Relaxed point defects in Ag2HgSnSe4 (Pmn21)

Each is one defect in a periodic cell, named by the atoms that it adds and removes. Nearby atoms may have rearranged, and its site needn't be the most stable one. Unless it was free, the lattice is the bulk crystal's, which may come from another functional.

Ag in place of one Se atom (Ag13Hg6Se23Sn6, charge -1), relaxed in r2SCAN+rVV10:
48
Lattice="0 7.4504 -7.073 8.3856 0 -7.073 -8.3856 -7.4504 -7.073" pbc="T T T"
Se -0.222 -2.105 -18.738
Ag -2.543 -1.165 -17.611
Se 0.043 2.748 -15.489
Se 4.111 2.194 -15.314
Se -0.34 -4.674 -15.244
Se -2.064 -0.986 -15.026
Se 2.058 -1.17 -14.913
Hg 4.149 4.688 -14.576
Hg -4.014 -2.634 -14.386
Sn -0.069 -2.376 -14.154
Ag 1.818 1.474 -14.09
Ag -1.802 1.598 -14.076
Ag -5.732 0.084 -12.261
Hg 0.541 -5.627 -11.867
Se -0.09 -2.733 -11.666
Se 4.077 4.778 -11.728
Se -4.247 -2.39 -11.59
Se 2.1 1.145 -11.516
Se 6.215 1.126 -11.534
Se -1.855 1.2 -11.51
Se -2.262 -6.141 -11.432
Se 4.137 -2.867 -11.431
Sn -4.271 1.997 -10.892
Sn 4.155 2.44 -10.757
Hg 0.053 2.835 -10.794
Sn -4.275 -4.818 -10.665
Ag 1.985 -1.44 -10.731
Ag -1.994 -1.3 -10.56
Ag 2.315 6.304 -10.472
Ag -6.448 -1.804 -10.288
Se 4.035 2.381 -8.169
Se -4.187 -5.073 -8.087
Se 2.057 -1.15 -8.072
Se -2.047 -1.165 -7.951
Se 6.274 -1.136 -8.04
Se 0 2.723 -8.026
Se 2.083 6.376 -7.829
Ag -6.56 -5.83 -7.393
Sn 0.038 -2.495 -7.227
Sn -0.05 5.091 -7.152
Ag -2.068 1.384 -7.079
Hg -4.098 -2.626 -6.978
Ag 1.922 1.251 -6.972
Ag 6.126 1.31 -6.943
Se 0.134 -2.173 -4.648
Se 2.014 1.339 -4.365
Hg -0.179 2.809 -3.818
Ag -2.172 -1.453 -3.594

Ag in place of one Se atom (Ag13Hg6Se23Sn6, charge -3), loosely relaxed in r2SCAN+rVV10:
48
Lattice="0 7.4504 -7.073 8.3856 0 -7.073 -8.3856 -7.4504 -7.073" pbc="T T T"
Se -0.001 -2.2 -18.852
Se 1.991 1.478 -18.746
Hg -0.234 1.543 -16.445
Se 4.112 2.503 -15.419
Se -2.047 -1.562 -15.302
Se 2.074 -1.523 -15.295
Se 0.083 -4.998 -15.203
Ag 2.043 1.06 -14.828
Sn 0.026 -2.636 -14.209
Hg 3.931 4.95 -14.142
Hg -4.256 -2.768 -13.977
Ag -2.565 0.491 -13.947
Ag -0.321 2.228 -13.781
Se 1.493 1.135 -12.153
Se -0.134 -2.907 -11.721
Se -2.083 1.641 -11.657
Se 3.996 -2.322 -11.648
Se 4.111 4.356 -11.6
Se -2.106 -6.285 -11.53
Se -3.99 -2.403 -11.376
Ag -6.161 -0.983 -10.901
Ag -1.617 -0.879 -10.941
Sn -4.32 2.662 -10.902
Ag 5.89 6.114 -10.926
Ag 1.57 -1.143 -10.772
Hg 0.644 3.263 -10.844
Sn -4.062 -4.889 -10.705
Sn 4.06 1.738 -10.717
Ag 2.561 6.203 -10.601
Se -1.936 -1.002 -8.227
Se 0.21 2.67 -8.205
Se -3.879 -5 -8.135
Se 6.27 -1.284 -8.052
Se 1.928 -1.129 -8.141
Se 4.318 2.394 -8.081
Se 2.171 6.283 -7.981
Ag -2.033 1.529 -7.355
Sn 0.043 5.033 -7.261
Ag -6.079 -6.063 -7.187
Hg -3.925 -2.406 -7.221
Sn -0.085 -2.552 -7.144
Ag 6.4 1.18 -7.076
Ag 2.213 1.273 -7.032
Se -1.915 1.282 -4.764
Se 0.117 -1.782 -4.581
Se 2.247 1.323 -4.395
Hg -0.038 2.777 -3.705
Ag -2.251 -1.12 -3.626

Ag in place of one Sn atom (Ag13Hg6Se24Sn5, charge -3), relaxed in r2SCAN+rVV10:
48
Lattice="0 7.4504 -7.073 8.3856 0 -7.073 -8.3856 -7.4504 -7.073" pbc="T T T"
Se 0.034 -2.324 -18.785
Se 2.171 1.206 -18.656
Ag -2.176 -1.333 -17.696
Se 4.228 2.385 -15.271
Se -0.04 -4.877 -15.2
Se 2.076 -1.291 -15.086
Se -2.055 -1.233 -15.095
Se -0.012 2.446 -15.091
Hg 3.963 4.908 -14.515
Hg -4.139 -2.724 -14.364
Sn 0.014 -2.515 -14.264
Ag 2.081 1.251 -14.213
Ag -2.081 1.292 -14.122
Se 0.054 -2.388 -11.724
Se 4.174 4.859 -11.689
Se -2.129 -6.263 -11.571
Se -4.182 -2.622 -11.649
Se 2.106 1.275 -11.598
Se 6.227 1.116 -11.501
Se -2.09 1.185 -11.529
Sn -4.155 2.48 -10.759
Sn 4.179 2.502 -10.793
Hg -0.05 2.895 -10.836
Sn -4.167 -4.984 -10.725
Ag -2.12 -1.352 -10.601
Ag -6.184 -1.261 -10.607
Ag 2.248 -1.228 -10.646
Ag 2.128 6.113 -10.564
Hg 0.022 -4.812 -10.543
Se -4.22 -5.138 -8.175
Se 4.098 2.294 -8.224
Se -2.002 -1.135 -8.067
Se 1.987 -1.108 -8.108
Se -0.037 2.593 -8.051
Se 2.094 6.239 -7.958
Se 6.321 -1.178 -7.919
Hg -3.963 -2.586 -7.385
Ag 0.009 -2.558 -7.246
Sn -0.002 4.974 -7.217
Ag -6.399 -6.141 -7.096
Ag 6.261 1.367 -7.086
Ag 1.949 1.239 -7.036
Ag -2.092 1.257 -7.031
Se 0.004 -2.19 -4.663
Se -4.177 -2.623 -4.615
Se 2.16 1.179 -4.441
Hg -0.041 2.632 -3.809
Ag -2.118 -1.436 -3.42

Ag in place of one Sn atom (Ag13Hg6Se24Sn5, charge -2, atomic moments summing to 0.8 μB), relaxed in r2SCAN+rVV10:
48
Lattice="0 7.4504 -7.073 8.3856 0 -7.073 -8.3856 -7.4504 -7.073" pbc="T T T"
Se 0.027 -2.322 -18.778
Se 2.174 1.208 -18.65
Ag -2.191 -1.345 -17.698
Se 4.214 2.369 -15.261
Se -0.021 -4.876 -15.195
Se 2.081 -1.284 -15.086
Se -2.053 -1.217 -15.096
Se 0.037 2.559 -15.117
Hg 4.053 4.895 -14.481
Hg -4.153 -2.71 -14.351
Sn 0.016 -2.511 -14.271
Ag 2.049 1.237 -14.24
Ag -2 1.308 -14.166
Se 0.038 -2.397 -11.727
Se 4.147 4.849 -11.669
Se -2.134 -6.281 -11.573
Se -4.183 -2.621 -11.643
Se -2.075 1.209 -11.559
Se 2.101 1.255 -11.602
Se 6.224 1.128 -11.5
Sn -4.151 2.477 -10.751
Sn 4.171 2.488 -10.778
Hg -0.017 2.878 -10.821
Sn -4.172 -4.988 -10.73
Ag 2.195 -1.225 -10.667
Hg -0.007 -4.837 -10.598
Ag -6.187 -1.259 -10.61
Ag -2.129 -1.322 -10.627
Ag 2.124 6.147 -10.556
Se -4.191 -5.147 -8.178
Se 4.097 2.284 -8.203
Se 1.983 -1.209 -8.113
Se -2.045 -1.119 -8.087
Se -0.027 2.567 -8.055
Se 2.079 6.236 -7.955
Se 6.337 -1.177 -7.926
Hg -3.977 -2.606 -7.35
Ag -0.038 -2.49 -7.183
Sn 0.004 4.947 -7.2
Ag -6.373 -6.14 -7.092
Ag 1.968 1.171 -7.075
Ag 6.283 1.375 -7.088
Ag -2.092 1.26 -7.026
Se -4.185 -2.614 -4.593
Se -0.006 -2.185 -4.629
Se 2.151 1.186 -4.466
Hg -0.045 2.641 -3.795
Ag -2.14 -1.407 -3.427

Hg in place of one Se atom (Ag12Hg7Se23Sn6, charge +2), relaxed in r2SCAN+rVV10:
48
Lattice="0 7.4504 -7.073 8.3856 0 -7.073 -8.3856 -7.4504 -7.073" pbc="T T T"
Se 0.037 -2.316 -18.821
Se 2.172 1.142 -18.585
Ag -2.176 -1.474 -17.743
Se 4.061 2.453 -15.283
Se 0.034 -4.881 -15.183
Se -2.03 -1.257 -15.169
Se 2.063 -1.289 -15.193
Hg -0.005 2.306 -15.198
Hg -4.211 -2.674 -14.356
Sn 0.02 -2.516 -14.281
Hg 4.265 4.909 -14.321
Ag -2.312 1.041 -14.052
Ag 2.312 0.993 -14.042
Se -4.074 -2.606 -11.651
Se 4.107 -2.559 -11.659
Se 0.045 -2.349 -11.702
Se 6.236 1.164 -11.556
Se 4.092 4.852 -11.63
Se -2.159 -6.386 -11.519
Se -2.088 1.249 -11.52
Se 2.078 1.24 -11.519
Hg -0.044 -4.896 -11.231
Sn -4.178 -4.967 -10.755
Sn -4.188 2.535 -10.768
Sn 4.192 2.483 -10.755
Hg -0.007 2.802 -10.752
Ag -6.14 -1.376 -10.704
Ag -2.085 -1.256 -10.588
Ag 2.158 6.257 -10.559
Ag 2.14 -1.227 -10.541
Se -4.177 -5.103 -8.179
Se 4.211 2.31 -8.187
Se -0.032 2.561 -8.077
Se -2.023 -1.088 -8.003
Se 2.055 -1.142 -7.977
Se 6.361 -1.137 -8.048
Se 2.056 6.264 -7.985
Hg -4.075 -2.622 -7.283
Sn 0.004 -2.393 -7.152
Sn -0.01 4.958 -7.224
Ag 2.063 1.356 -7.089
Ag -6.349 -6.149 -7.031
Ag 6.378 1.34 -7.041
Ag -2.185 1.475 -7.047
Se 0.008 -2.216 -4.601
Se 2.135 1.239 -4.492
Hg -0.05 2.676 -3.775
Ag -2.219 -1.356 -3.554

Hg in place of one Se atom (Ag12Hg7Se23Sn6, charge -2), loosely relaxed in r2SCAN+rVV10:
48
Lattice="0 7.4504 -7.073 8.3856 0 -7.073 -8.3856 -7.4504 -7.073" pbc="T T T"
Se -0.25 -2.241 -18.817
Ag -2.406 -1.326 -17.453
Se -0.009 2.688 -15.484
Se -0.401 -4.659 -15.329
Se 4.134 2.294 -15.127
Se 2.124 -1.307 -14.914
Se -2.007 -0.969 -14.946
Hg 4.141 4.806 -14.463
Hg -4.221 -2.472 -14.391
Sn -0.052 -2.422 -14.167
Ag 1.78 1.334 -14.185
Ag -1.807 1.604 -13.925
Hg -5.723 0.562 -12.08
Hg 0.195 -5.719 -11.905
Se -4.406 -1.694 -11.86
Se -0.026 -2.79 -11.659
Se 4.172 4.789 -11.691
Se 2.249 1.13 -11.585
Se 6.399 1.203 -11.506
Se -2.344 -6.364 -11.441
Se 4.258 -2.595 -11.384
Se -1.797 1.241 -11.354
Sn 4.285 2.441 -10.759
Hg 0.237 2.773 -10.791
Ag 2.351 6.458 -10.8
Ag 1.984 -1.395 -10.665
Sn -4.108 2.332 -10.679
Ag -2.03 -1.411 -10.647
Sn -3.839 -4.414 -10.392
Ag -6.519 -1.822 -10.318
Se 4.05 2.488 -8.186
Se 1.877 6.319 -8.223
Se 6.26 -1.134 -8.054
Se -2.145 -1.299 -8.005
Se 2.007 -1.104 -8.03
Se -0.047 2.617 -8.045
Se -4.282 -5.402 -7.857
Ag -6.806 -6.034 -7.401
Sn -0.004 -2.522 -7.274
Sn -0.072 5.015 -7.232
Ag -2.093 1.223 -7.052
Ag 6.094 1.331 -6.951
Hg -4.078 -2.958 -6.938
Ag 1.953 1.349 -6.917
Se 0.203 -2.25 -4.71
Se 2.496 1.53 -4.382
Hg 0.245 2.705 -3.908
Ag -1.971 -1.329 -3.597

Hg in place of one Se atom (Ag12Hg7Se23Sn6, charge -4), loosely relaxed in r2SCAN+rVV10:
48
Lattice="0 7.4504 -7.073 8.3856 0 -7.073 -8.3856 -7.4504 -7.073" pbc="T T T"
Hg 1.847 0.949 -17.726
Ag -2.316 -1.119 -17.542
Se 2.385 -0.97 -15.516
Se 4.229 2.528 -15.525
Se -1.364 -1.321 -15.156
Se -0.164 2.703 -15.155
Se -0.368 -5.103 -15.101
Hg -3.525 -2.528 -14.502
Ag 2.084 1.53 -14.458
Hg 4.271 4.754 -14.292
Sn 0.753 -2.819 -14.054
Ag -1.573 0.908 -13.835
Se -4.203 -2.63 -11.929
Se 2.176 1.2 -11.778
Se 8.084 5.008 -11.77
Se -0.273 -2.262 -11.563
Se 6.256 1.161 -11.613
Se 4.154 4.879 -11.588
Se -2.567 -6.219 -11.501
Se 4.094 -2.56 -11.43
Sn -4.151 2.236 -11.397
Se -1.827 1.005 -11.22
Hg -0.244 -4.848 -11.144
Sn 4.201 2.441 -10.852
Hg 0.097 2.742 -10.932
Ag -6.404 -1.901 -10.817
Ag 1.924 -1.248 -10.64
Ag -2.517 -1.516 -10.355
Ag 2.241 6.365 -10.438
Sn -4.386 -4.718 -10.285
Se 3.97 2.516 -8.309
Se -0.059 2.681 -8.152
Se 6.396 -1.168 -8.029
Se 2.102 -1.139 -7.991
Se -2.002 -1.073 -7.856
Se 2.246 6.265 -7.843
Ag -6.448 -6.006 -7.465
Sn 0.045 -2.415 -7.173
Sn 0.098 5.025 -7.23
Se -4.056 -5.21 -7.059
Ag 1.884 1.342 -7.079
Ag -2.244 1.494 -7.117
Hg -4.206 -2.481 -7.046
Ag 5.814 1.22 -6.99
Se 0.125 -2.209 -4.591
Se 2.133 1.288 -4.51
Ag -2.149 -1.339 -3.562
Hg 0.058 2.554 -3.54

Hg in place of one Se atom (Ag12Hg7Se23Sn6, charge +1, atomic moments summing to 0.7 μB), relaxed in r2SCAN+rVV10:
48
Lattice="0 7.4504 -7.073 8.3856 0 -7.073 -8.3856 -7.4504 -7.073" pbc="T T T"
Se 0.043 -2.306 -18.82
Ag -2.171 -1.482 -17.72
Hg 0.047 2.068 -15.346
Se 4.073 2.478 -15.278
Se 0.028 -4.878 -15.179
Se 2.078 -1.31 -15.17
Se -2.04 -1.275 -15.14
Hg 4.165 4.976 -14.359
Hg -4.216 -2.7 -14.347
Sn 0.024 -2.516 -14.264
Ag -2.298 1.047 -14.029
Ag 2.352 0.993 -14.026
Se 4.087 -2.574 -11.683
Se 0.061 -2.38 -11.684
Se -4.043 -2.592 -11.64
Se 4.092 4.864 -11.638
Se -2.18 -6.395 -11.547
Se -6.168 1.124 -11.546
Se 6.222 1.175 -11.542
Se -2.056 1.268 -11.501
Se 2.064 1.254 -11.507
Hg -0.027 -4.944 -11.225
Sn -4.171 2.534 -10.762
Sn 4.178 2.501 -10.754
Hg 0.004 2.909 -10.791
Sn -4.161 -4.953 -10.745
Ag -6.126 -1.385 -10.687
Ag -2.044 -1.245 -10.55
Ag 2.155 6.259 -10.552
Ag 2.159 -1.221 -10.517
Se -4.156 -5.101 -8.174
Se 4.178 2.296 -8.193
Se -0.043 2.582 -8.097
Se 1.985 -1.112 -7.96
Se 6.345 -1.143 -8.036
Se -2.007 -1.047 -7.977
Se 2.06 6.258 -7.97
Hg -4.011 -2.6 -7.326
Sn -0.03 -2.559 -7.193
Sn -0.017 4.965 -7.229
Ag -6.34 -6.136 -7.058
Ag 6.358 1.344 -7.067
Ag 2.009 1.375 -7.048
Ag -2.183 1.492 -7.036
Se -0.015 -2.126 -4.619
Se 2.145 1.259 -4.461
Hg -0.064 2.685 -3.774
Ag -2.266 -1.354 -3.545

Hg in place of one Se atom (Ag12Hg7Se23Sn6, charge -1, atomic moments summing to 0.7 μB), relaxed in r2SCAN+rVV10:
48
Lattice="0 7.4504 -7.073 8.3856 0 -7.073 -8.3856 -7.4504 -7.073" pbc="T T T"
Se -0.27 -2.188 -18.807
Ag -2.433 -1.238 -17.47
Se 0.045 2.702 -15.484
Se -0.285 -4.673 -15.268
Se 4.175 2.273 -15.176
Se 2.107 -1.2 -14.903
Se -2.049 -0.983 -14.946
Hg 4.183 4.775 -14.453
Hg -4.147 -2.535 -14.347
Sn -0.044 -2.378 -14.168
Ag 1.84 1.425 -14.119
Ag -1.864 1.638 -14.059
Hg -5.694 0.412 -11.95
Hg 0.316 -5.54 -11.943
Se -0.026 -2.71 -11.654
Se 4.16 4.809 -11.682
Se -4.374 -2.144 -11.639
Se -2.267 -6.274 -11.466
Se 4.217 -2.687 -11.481
Se 2.212 1.141 -11.54
Se -1.783 1.201 -11.49
Se 6.316 1.174 -11.483
Hg 0.195 2.799 -10.811
Sn -4.131 -4.684 -10.653
Ag 2.036 -1.408 -10.669
Sn -4.026 2.278 -10.712
Sn 4.238 2.467 -10.739
Ag -2.03 -1.362 -10.61
Ag 2.279 6.317 -10.648
Ag -6.59 -1.784 -10.265
Se 4.084 2.446 -8.162
Se -0.039 2.666 -8.072
Se 2.001 6.335 -8.059
Se -4.253 -5.214 -8.043
Se -2.045 -1.209 -7.999
Se 2.065 -1.136 -8.04
Se 6.292 -1.129 -8.043
Ag -6.654 -6.017 -7.306
Sn 0.049 -2.522 -7.261
Sn -0.038 5.043 -7.218
Hg -4.045 -2.768 -7.075
Ag -2.053 1.293 -7.01
Ag 1.941 1.323 -7.022
Ag 6.156 1.327 -6.978
Se 0.125 -2.223 -4.691
Se 2.199 1.36 -4.431
Hg 0.05 2.767 -3.857
Ag -2.095 -1.365 -3.573

Hg in place of one Sn atom (Ag12Hg7Se24Sn5, charge -2), relaxed in r2SCAN+rVV10:
48
Lattice="0 7.4504 -7.073 8.3856 0 -7.073 -8.3856 -7.4504 -7.073" pbc="T T T"
Se 0.035 -2.313 -18.798
Se 2.161 1.206 -18.637
Ag -2.159 -1.344 -17.68
Se 4.211 2.377 -15.267
Se -0.028 -4.875 -15.191
Se -0.014 2.387 -15.154
Se 2.062 -1.262 -15.084
Se -2.056 -1.214 -15.087
Hg 4.071 4.894 -14.478
Hg -4.144 -2.713 -14.379
Sn 0.007 -2.51 -14.275
Ag 2.085 1.261 -14.167
Ag -2.114 1.313 -14.109
Se -4.199 -2.623 -11.66
Se 0.043 -2.351 -11.728
Se 4.191 4.852 -11.68
Se -2.124 -6.274 -11.559
Se 2.116 1.248 -11.57
Se 6.24 1.135 -11.507
Se -2.098 1.177 -11.526
Hg -0.04 2.83 -10.856
Sn -4.162 2.48 -10.755
Sn 4.188 2.497 -10.78
Sn -4.168 -4.981 -10.736
Hg 0.005 -4.776 -10.643
Ag -2.142 -1.366 -10.611
Ag -6.188 -1.265 -10.6
Ag 2.229 -1.255 -10.63
Ag 2.177 6.141 -10.574
Se -4.241 -5.14 -8.185
Se 4.117 2.291 -8.215
Se -2.071 -1.113 -8.068
Se 2.054 -1.119 -8.08
Se -0.02 2.585 -8.076
Se 6.349 -1.166 -7.954
Se 2.088 6.236 -7.969
Hg -4.024 -2.613 -7.381
Hg -0.003 -2.596 -7.249
Sn 0.006 4.959 -7.222
Ag -6.403 -6.158 -7.074
Ag 6.28 1.367 -7.071
Ag -2.077 1.308 -7.028
Ag 1.962 1.262 -7.029
Se -4.195 -2.628 -4.621
Se 0.012 -2.209 -4.6
Se 2.152 1.191 -4.441
Hg -0.036 2.66 -3.79
Ag -2.171 -1.403 -3.463

Hg in place of one Sn atom (Ag12Hg7Se24Sn5, charge -1, atomic moments summing to 0.8 μB), relaxed in r2SCAN+rVV10:
48
Lattice="0 7.4504 -7.073 8.3856 0 -7.073 -8.3856 -7.4504 -7.073" pbc="T T T"
Se 0.027 -2.31 -18.791
Se 2.162 1.215 -18.633
Ag -2.177 -1.345 -17.685
Se 4.208 2.385 -15.254
Se -0.017 -4.879 -15.183
Se 2.061 -1.258 -15.085
Se -2.053 -1.222 -15.093
Se -0.002 2.415 -15.15
Hg 4.106 4.908 -14.461
Hg -4.152 -2.71 -14.366
Sn 0.01 -2.515 -14.271
Ag 2.088 1.259 -14.185
Ag -2.085 1.286 -14.123
Se -4.2 -2.62 -11.652
Se 0.049 -2.359 -11.717
Se 4.166 4.851 -11.673
Se -2.135 -6.286 -11.568
Se 2.112 1.238 -11.577
Se 6.236 1.148 -11.512
Se -2.081 1.195 -11.531
Sn 4.184 2.493 -10.77
Hg -0.006 2.823 -10.83
Sn -4.175 -4.986 -10.739
Hg -0.022 -4.804 -10.665
Sn -4.159 2.48 -10.746
Ag -6.193 -1.257 -10.605
Ag -2.147 -1.349 -10.628
Ag 2.212 -1.244 -10.639
Ag 2.166 6.163 -10.572
Se -4.218 -5.145 -8.181
Se 4.125 2.286 -8.205
Se 2.042 -1.157 -8.084
Se -2.088 -1.103 -8.08
Se -0.011 2.574 -8.072
Se 6.364 -1.167 -7.973
Se 2.087 6.239 -7.973
Hg -4.043 -2.619 -7.378
Hg -0.058 -2.584 -7.226
Sn 0.016 4.949 -7.209
Ag -6.385 -6.158 -7.074
Ag 1.985 1.23 -7.052
Ag 6.295 1.361 -7.078
Ag -2.073 1.307 -7.032
Se -4.189 -2.616 -4.612
Se 0.009 -2.209 -4.597
Se 2.138 1.2 -4.458
Hg -0.04 2.667 -3.775
Ag -2.177 -1.384 -3.474

Sn in place of one Se atom (Ag12Hg6Se23Sn7, charge -2), loosely relaxed in r2SCAN+rVV10:
48
Lattice="0 7.4504 -7.073 8.3856 0 -7.073 -8.3856 -7.4504 -7.073" pbc="T T T"
Se 2.061 1.496 -18.591
Ag -1.975 -1.289 -17.956
Se 4.107 2.16 -15.511
Se 2.01 -1.283 -15.426
Se -2.008 -1.307 -15.34
Se 0.01 -4.923 -15.227
Se -0.053 2.486 -15.047
Hg -4.026 -2.69 -14.366
Hg 4.475 4.436 -14.415
Sn 0.036 -2.527 -14.233
Ag 2.03 1.081 -14.232
Ag -2.098 1.076 -14.108
Se -8.194 -2.386 -11.85
Se -4.194 -2.719 -11.651
Se 4.24 4.963 -11.707
Sn 0.494 -1.443 -11.607
Se -1.745 0.443 -11.579
Se 6.303 1.156 -11.571
Se 2.256 1.495 -11.62
Se -1.982 -6.158 -11.501
Se 3.407 -2.449 -11.547
Sn -3.902 2.513 -11.159
Ag -6.074 -0.985 -10.95
Hg -0.291 2.53 -10.936
Hg -0.058 -4.098 -10.783
Sn 4.365 2.621 -10.773
Sn -4.138 -5.084 -10.688
Ag 2.02 6.056 -10.702
Ag -2.026 -2.009 -10.369
Ag 2.349 -0.357 -9.777
Se 4.189 2.267 -8.227
Se -0.069 2.546 -8.159
Se -4.186 -5.124 -8.113
Se 6.33 -1.21 -8.098
Se 2.122 6.189 -8.085
Se -2.112 -1.268 -7.882
Se 2.111 -1.413 -7.497
Sn 0.033 4.94 -7.327
Ag 1.96 1.263 -7.179
Hg -4.388 -2.588 -7.087
Sn -0.111 -2.625 -7.059
Ag -2.204 1.366 -7.093
Ag -6.373 -6.209 -7.003
Ag 6.335 1.324 -7.011
Se -0.31 -2.38 -4.49
Se 2.195 1.14 -4.543
Hg 0.079 2.639 -3.73
Ag -2.755 -1.38 -3.635

Sn in place of one Se atom (Ag12Hg6Se23Sn7, charge -1, atomic moments summing to 0.7 μB), loosely relaxed in r2SCAN+rVV10:
48
Lattice="0 7.4504 -7.073 8.3856 0 -7.073 -8.3856 -7.4504 -7.073" pbc="T T T"
Se 1.997 1.513 -18.577
Ag -2.071 -1.327 -17.964
Se 4.173 2.213 -15.532
Se 2.069 -1.241 -15.443
Se -2.006 -1.259 -15.345
Se 0.031 -4.829 -15.174
Se -0.066 2.503 -15.009
Hg -4.02 -2.71 -14.462
Hg 4.518 4.489 -14.42
Sn 0.074 -2.412 -14.273
Ag 2.076 1.147 -14.343
Ag -2.134 1.108 -14.091
Se -8.234 -2.346 -11.838
Se -4.204 -2.728 -11.717
Se 2.248 1.388 -11.707
Se 4.177 4.89 -11.713
Se -1.635 0.409 -11.593
Se 6.341 1.158 -11.566
Se -2.023 -6.175 -11.502
Se 3.563 -2.463 -11.547
Sn 0.306 -1.63 -11.533
Sn -3.958 2.465 -11.173
Ag -6.08 -1 -11
Hg -0.217 2.506 -10.894
Sn 4.343 2.538 -10.791
Sn -4.183 -5.073 -10.696
Hg -0.148 -4.243 -10.674
Ag 2.043 6.103 -10.669
Ag -2.23 -1.977 -10.259
Ag 2.194 -0.436 -9.896
Se 4.2 2.235 -8.238
Se -4.202 -5.109 -8.118
Se 6.375 -1.173 -8.08
Se -0.029 2.553 -8.144
Se 2.146 6.217 -8.058
Se -2.077 -1.232 -7.822
Se 2.131 -1.406 -7.571
Sn 0.061 4.951 -7.318
Ag 1.989 1.23 -7.182
Hg -4.368 -2.593 -7.095
Ag -2.173 1.407 -7.077
Ag -6.384 -6.201 -6.997
Sn -0.076 -2.597 -7.029
Ag 6.376 1.351 -7.02
Se -0.242 -2.413 -4.465
Se 2.147 1.159 -4.533
Hg 0.06 2.698 -3.684
Ag -2.628 -1.38 -3.611

Sn in place of one Ag atom (Ag11Hg6Se24Sn7, charge +3), loosely relaxed in r2SCAN+rVV10:
48
Lattice="0 7.4504 -7.073 8.3856 0 -7.073 -8.3856 -7.4504 -7.073" pbc="T T T"
Se 0.026 -2.267 -18.793
Se 2.103 1.314 -18.726
Ag -2.201 -1.426 -17.71
Se 4.179 2.207 -15.318
Se 0.016 -4.939 -15.187
Se 2.091 -1.212 -15.187
Se -0.013 2.571 -15.18
Se -1.988 -1.242 -15.142
Hg 4.161 4.667 -14.379
Sn 0.082 -2.469 -14.268
Hg -3.875 -2.821 -14.219
Ag -1.963 1.237 -14.088
Ag 2.008 1.268 -14.148
Se 0.133 -2.254 -11.731
Se 4.115 4.871 -11.665
Se -4.178 -2.607 -11.58
Se 4.13 -2.587 -11.61
Se 6.186 1.118 -11.565
Se 2.153 1.203 -11.567
Se -2.184 -6.321 -11.507
Se -2.08 1.087 -11.523
Hg 0.012 2.669 -10.908
Sn -4.27 -5.012 -10.8
Hg -0.343 -4.593 -10.754
Sn -4.054 2.498 -10.778
Sn 4.182 2.522 -10.755
Ag -6.19 -1.187 -10.713
Ag -2.072 -1.422 -10.571
Ag 2.139 6.186 -10.569
Ag 2.212 -1.191 -10.491
Se 4.1 2.293 -8.181
Se -4.126 -5.125 -8.119
Se 0.054 2.708 -8.145
Se -1.983 -1.126 -8.017
Se 6.225 -1.15 -8.007
Se 2.068 -1.223 -7.941
Se 2.111 6.274 -7.946
Sn -6.289 -6.165 -7.184
Sn 0.008 -2.504 -7.173
Hg -4.098 -2.435 -7.184
Sn -0.121 5.041 -7.205
Ag 1.918 1.255 -7.067
Ag -1.961 1.444 -7.074
Ag 6.26 1.341 -7.043
Se -0.011 -2.302 -4.621
Se 2.066 1.175 -4.461
Hg -0.144 2.654 -4.146
Ag -2.182 -1.385 -3.502

Sn in place of one Ag atom (Ag11Hg6Se24Sn7, charge +1), relaxed in r2SCAN+rVV10:
48
Lattice="0 7.4504 -7.073 8.3856 0 -7.073 -8.3856 -7.4504 -7.073" pbc="T T T"
Se 2.187 1.387 -18.542
Ag -2.014 -1.374 -17.633
Se -0.123 -4.524 -15.4
Se 4.154 2.405 -15.212
Se -0.167 2.544 -15.154
Se -2.144 -1.077 -15.059
Se 2.107 -1.092 -15.119
Hg -3.926 -2.925 -14.274
Sn -0.006 -2.248 -14.306
Hg 4.345 4.865 -14.317
Ag 1.946 1.401 -14.174
Ag -2.288 1.42 -14.035
Se -8.248 -2.206 -11.829
Se 0.07 -2.228 -11.742
Se -4.208 -2.658 -11.597
Se 4.19 -2.527 -11.612
Se 6.288 1.148 -11.582
Se 2.206 1.235 -11.585
Se 4.304 4.859 -11.612
Se -2.153 -6.274 -11.476
Se -2.101 1.162 -11.474
Hg -0.136 -4.649 -10.772
Hg 0.058 2.653 -10.809
Ag 2.187 6.128 -10.766
Sn -4.272 -5.025 -10.697
Sn 4.265 2.484 -10.737
Sn -4.064 2.583 -10.678
Ag -2.142 -1.391 -10.608
Ag -6.129 -1.13 -10.649
Ag 2.19 -1.191 -10.546
Se 4.293 2.108 -8.184
Se 2.258 5.883 -8.179
Se -4.528 -5.235 -8.09
Se -0.045 2.474 -8.095
Se -2.116 -1.274 -8.022
Se 2.063 -1.263 -7.973
Se 6.458 -1.119 -8.016
Sn 0.063 4.876 -7.308
Hg -4.249 -2.696 -7.224
Sn -0.023 -2.524 -7.216
Sn -6.904 -6.466 -7.079
Ag -2.147 1.234 -7.112
Ag 2.039 1.261 -7.129
Ag 6.577 1.386 -6.99
Se -0.004 -2.349 -4.664
Se 2.096 1.172 -4.516
Hg -0.056 2.743 -4.073
Ag -2.121 -1.326 -3.506
